Relaxed structures from a DFT study of the gas-phase reaction Si(CH3)3(N(CH3)2) + Si(OH)3(Si(OH)3) → Si(CH3)3(Si(OH)3) + Si(OH)3(N(CH3)2); second reactant: a molecular model of an oxygen vacancy, surface modeled: silica

They can include metastable forms and fragments. Learned potentials proposed many of the starting structures.

The products' complex (5 C, 21 H, 1 N, 6 O and 3 Si atoms, singlet), relaxed in ωB97X-D3(BJ):
36
pbc="F F F"
C -1.886 1.536 -2.787
H -2.095 2.515 -2.335
H -2.715 1.275 -3.471
H -0.962 1.625 -3.384
N -1.705 0.531 -1.738
C -1.393 -0.791 -2.281
H -0.442 -0.755 -2.839
H -2.181 -1.152 -2.968
H -1.282 -1.517 -1.464
Si 2.119 -0.941 1.266
C 3.869 -0.996 0.593
H 3.878 -0.838 -0.497
H 4.341 -1.97 0.8
H 4.487 -0.209 1.053
C 2.128 -1.197 3.124
H 1.106 -1.148 3.532
H 2.555 -2.179 3.385
H 2.727 -0.42 3.624
C 1.083 -2.275 0.442
H 1.088 -2.15 -0.653
H 1.487 -3.275 0.669
H 0.036 -2.246 0.782
O -2.271 -0.49 0.76
H -1.513 -0.167 1.282
Si -2.747 0.584 -0.37
O -4.306 0.233 -0.746
H -4.727 -0.45 -0.215
O -2.654 2.144 0.163
H -3.481 2.529 0.468
Si 1.192 1.132 0.773
O 0.843 1.405 -0.809
H -0.039 1.092 -1.112
O -0.229 1.203 1.649
H -0.82 1.944 1.447
O 2.241 2.324 1.218
H 2.268 3.094 0.64

The reactants' complex (5 C, 21 H, 1 N, 6 O and 3 Si atoms, singlet), relaxed in ωB97X-D3(BJ):
36
pbc="F F F"
C 1.384 -0.887 -0.464
H 1.641 -0.055 0.207
H 2.244 -1.077 -1.136
H 1.237 -1.785 0.159
N 0.156 -0.591 -1.205
C -0.259 -1.73 -2.021
H -0.42 -2.611 -1.377
H -1.208 -1.51 -2.531
H 0.495 -1.998 -2.787
Si 0.052 1.008 -1.933
C -1.663 1.2 -2.645
H -1.823 2.248 -2.947
H -1.825 0.572 -3.534
H -2.427 0.945 -1.893
C 0.323 2.269 -0.583
H 1.344 2.236 -0.175
H 0.152 3.282 -0.983
H -0.389 2.1 0.24
C 1.34 1.214 -3.277
H 1.21 0.462 -4.073
H 1.264 2.21 -3.743
H 2.36 1.109 -2.875
O 1.451 -1.319 3.822
H 2.273 -1.099 4.273
Si 0.466 -0.078 3.365
O -0.187 0.761 4.626
H -1.051 0.441 4.909
O 1.426 1.006 2.572
H 1.121 1.919 2.594
Si -1.222 -1.136 2.169
O -0.734 -2.671 1.796
H -0.124 -3.06 2.433
O -2.467 -1.102 3.255
H -3.34 -1.355 2.936
O -1.721 -0.431 0.795
H -1.079 -0.486 0.03
